Relaxed surfaces of Ni4V9O27 (P-1)

Miller indices refer to the conventional cell with roughly a = 7.1 Å, b = 10.0 Å, c = 13.0 Å, alpha = 104.2°, beta = 84.9°, gamma = 102.7°. A slab's termination, or an adsorbate's site, needn't be the most stable one. Unless it was free, the lattice is the bulk crystal's, which may come from another functional.

A (100) slab (16 Ni, 108 O and 36 V atoms, net moment 28 μB), relaxed in r2SCAN+U with the first 44 atoms held:
160
Lattice="9.9329 0 0 -3.0229 12.582 0 0 0 28.9087" pbc="T T F"
O 6.747 0.526 5.995
O -0.57 4.304 6.142
O 2.253 8.872 6.079
O 6.535 3.235 6.295
O -0.991 6.976 6.251
O 9.343 1.445 6.418
O 1.173 11.369 6.389
O 1.835 5.679 6.459
O 6.719 8.827 6.606
V 7.544 1.693 6.715
V 0.022 5.615 6.795
V 2.437 10.201 6.915
O 4.247 10.552 6.896
O 2.381 1.186 7.296
V -1.826 8.008 7.416
O 4.649 5.451 7.501
V 5.521 9.638 7.63
V 0.617 1.513 7.686
V 5.874 4.04 7.666
V 0.5 12.425 7.655
V 2.938 5.734 7.795
O -0.728 8.905 8.198
O 7.337 1.595 8.365
O 4.82 0.34 8.494
O 0.451 2.98 8.485
O 7.143 4.544 8.542
O -0.156 5.639 8.512
O 4.973 2.929 8.595
O 7.295 7.088 8.609
O 2.095 9.849 8.572
O 6.489 10.499 8.589
O 2.598 7.105 8.66
O 4.699 8.487 8.665
O -0.351 11.383 8.687
O 0.295 0.343 8.753
O 2.458 4.417 8.796
Ni 3.345 2.877 9.645
Ni 0.786 4.312 9.729
Ni 5.621 7.108 9.663
Ni 3.086 8.542 9.745
Ni -2.076 11.348 9.702
Ni 5.948 1.506 9.772
Ni 8.184 5.745 9.81
Ni 0.528 9.977 9.829
O -0.814 4.195 10.706
O 1.418 8.397 10.743
O 3.682 12.532 10.723
O 4.131 1.44 10.752
O 6.423 5.645 10.786
O -1.232 9.818 10.761
O 3.575 9.926 10.811
O 9.005 1.59 10.887
O 4.333 4.136 10.856
O 1.263 5.769 10.876
O 4.062 7.23 10.933
O 6.596 8.331 10.892
O -1 12.525 10.937
O 1.805 3.036 10.963
O 6.437 11.449 11.13
O 6.694 2.897 11.184
O -0.957 7.117 11.181
O 1.326 11.289 11.172
V 3.41 0.208 11.702
V 8.485 2.826 11.68
V 5.682 4.402 11.697
V 0.784 7.096 11.701
V -1.986 8.64 11.719
V 3.15 11.321 11.663
V 1.719 2.912 12.648
V 3.984 7.092 12.623
V 6.292 11.317 12.724
O 5.279 0.3 12.903
O 0.024 2.86 13.039
O 7.592 4.58 12.997
O 4.844 5.615 13.009
O 2.27 7.045 13.013
O -0.066 8.743 12.968
O 4.526 11.223 13.041
O 2.576 1.435 13.064
O 7.158 9.78 13.064
O 5.091 3.17 13.294
O 7.4 7.331 13.341
O 7.788 1.734 13.353
O 2.423 4.241 13.437
O 0.098 5.961 13.417
O 4.711 8.387 13.403
O 2.35 10.11 13.402
O -0.238 11.541 13.353
O 0.134 0.076 13.476
V 6.019 1.667 13.626
V 0.647 10.082 13.736
V 8.299 5.882 13.782
V 1.938 0.243 14.69
V 4.273 4.311 14.661
V 6.533 8.549 14.662
V 3.821 10.186 14.738
V 9.152 1.675 14.755
V 1.569 5.909 14.764
O 5.883 1.521 15.221
O 3.335 5.867 15.223
O 5.606 10.066 15.214
O 1.077 1.709 15.263
O 5.67 4.593 15.424
O 0.562 9.973 15.431
O 3.342 0.409 15.455
O 8.197 5.75 15.464
O -2.005 8.756 15.458
O 3.337 11.452 15.506
O 8.72 3.02 15.552
O 1.119 7.275 15.557
O 5.792 7.326 15.601
O 3.581 3.13 15.656
O -1.87 11.566 15.683
O 8.752 0.435 15.803
O 1.006 4.657 15.755
O 3.179 8.853 15.763
Ni -1.046 10.01 16.54
Ni 4.491 1.547 16.612
Ni 6.553 5.801 16.613
Ni 4.083 7.315 16.657
Ni 1.558 8.729 16.708
Ni 6.493 11.593 16.749
Ni 1.908 3.113 16.774
Ni -0.741 4.506 16.775
O -0.139 8.625 17.581
O 2.06 12.544 17.572
O 7.298 10.144 17.69
O 2.817 1.618 17.779
O 5.835 2.39 17.786
O 7.424 4.536 17.8
O 4.939 5.906 17.785
O 0.254 3.184 17.917
O 2.509 7.405 17.933
O 5.155 8.477 17.943
O 5.078 11.463 17.925
O 0.677 0.071 18.047
O -0.382 6.014 18.013
O 1.859 9.991 18.048
O 2.961 4.154 18.212
V 6.702 3.338 18.777
V -0.584 7.435 18.754
V 6.421 9.069 18.756
V 1.778 11.505 18.767
V 1.963 0.649 18.87
V 4.108 5.017 18.984
O 7.634 7.798 19.119
O 0.115 11.947 19.332
O 8.03 2.537 19.583
V -0.09 2.853 19.57
V 4.862 11.468 19.625
V 2.381 7.482 19.655
O 5.418 4.102 19.764
O 3.107 11.666 19.939
O 0.591 7.551 20.035
O 1.244 1.716 20.077
O 5.792 9.947 20.109
O 3.327 6.061 20.176
O 8.692 0.044 20.336
O 3.084 8.754 20.278
O 0.115 4.181 20.4
